Relaxed crystal structures

KNa3Al4Se6 (C2/m), relaxed in r2SCAN+rVV10:
{"group": "C2/m", "cell": {"a": 6.882, "b": 11.913, "c": 8.76, "beta": 105.22}, "sites": [["K", "2a", 0, 0, 0], ["Na", "2d", 0, 0.5, 0.5], ["Na", "4h", 0, 0.158, 0.5], ["Al", "8j", 0.0499, 0.3324, 0.1518], ["Se", "4i", 0.2636, 0, 0.7299], ["Se", "8j", 0.2319, 0.323, 0.7273]]}

KNa3Al4Te6 (C2/m), relaxed in r2SCAN+rVV10:
{"group": "C2/m", "cell": {"a": 7.496, "b": 12.993, "c": 9.206, "beta": 105.77}, "sites": [["K", "2a", 0, 0, 0], ["Na", "2d", 0, 0.5, 0.5], ["Na", "4h", 0, 0.1605, 0.5], ["Al", "8j", 0.0473, 0.3327, 0.1439], ["Te", "4i", 0.2617, 0, 0.7335], ["Te", "8j", 0.2353, 0.3246, 0.7318]]}

KLi3Al4Se6 (C2/m), relaxed in r2SCAN+rVV10:
{"group": "C2/m", "cell": {"a": 6.753, "b": 11.727, "c": 8.343, "beta": 105.8}, "sites": [["K", "2a", 0, 0, 0], ["Li", "2d", 0, 0.5, 0.5], ["Li", "4h", 0, 0.1673, 0.5], ["Al", "8j", 0.053, 0.3346, 0.1602], ["Se", "4i", 0.2543, 0, 0.7034], ["Se", "8j", 0.229, 0.3238, 0.7107]]}

Na3LiGa4Se6 (C2/m), relaxed in r2SCAN+rVV10:
{"group": "C2/m", "cell": {"a": 6.77, "b": 11.726, "c": 8.475, "beta": 105.33}, "sites": [["Na", "2a", 0, 0, 0], ["Na", "4g", 0, 0.3339, 0], ["Li", "2d", 0, 0.5, 0.5], ["Ga", "8j", 0.0489, 0.1669, 0.6458], ["Se", "4i", 0.2587, 0, 0.7574], ["Se", "8j", 0.2508, 0.336, 0.7596]]}

KNa3Al4S6 (C2/m), relaxed in r2SCAN+rVV10:
{"group": "C2/m", "cell": {"a": 6.542, "b": 11.32, "c": 8.504, "beta": 104.85}, "sites": [["K", "2a", 0, 0, 0], ["Na", "2d", 0, 0.5, 0.5], ["Na", "4h", 0, 0.1556, 0.5], ["Al", "8j", 0.0516, 0.3321, 0.1571], ["S", "4i", 0.2674, 0, 0.7287], ["S", "8j", 0.2288, 0.3208, 0.7251]]}

KNa3Ga4Te6 (C2/m), relaxed in r2SCAN+rVV10:
{"group": "C2/m", "cell": {"a": 7.515, "b": 13.019, "c": 9.099, "beta": 106.05}, "sites": [["K", "2a", 0, 0, 0], ["Na", "2d", 0, 0.5, 0.5], ["Na", "4h", 0, 0.1607, 0.5], ["Ga", "8j", 0.0453, 0.3327, 0.1388], ["Te", "4i", 0.2652, 0, 0.7364], ["Te", "8j", 0.2353, 0.3233, 0.7351]]}

KNa3Ga4Se6 (C2/m), relaxed in r2SCAN+rVV10:
{"group": "C2/m", "cell": {"a": 6.915, "b": 11.977, "c": 8.647, "beta": 105.52}, "sites": [["K", "2a", 0, 0, 0], ["Na", "2d", 0, 0.5, 0.5], ["Na", "4h", 0, 0.1588, 0.5], ["Ga", "8j", 0.0477, 0.3325, 0.1458], ["Se", "4i", 0.2647, 0, 0.7318], ["Se", "8j", 0.2326, 0.3227, 0.7297]]}
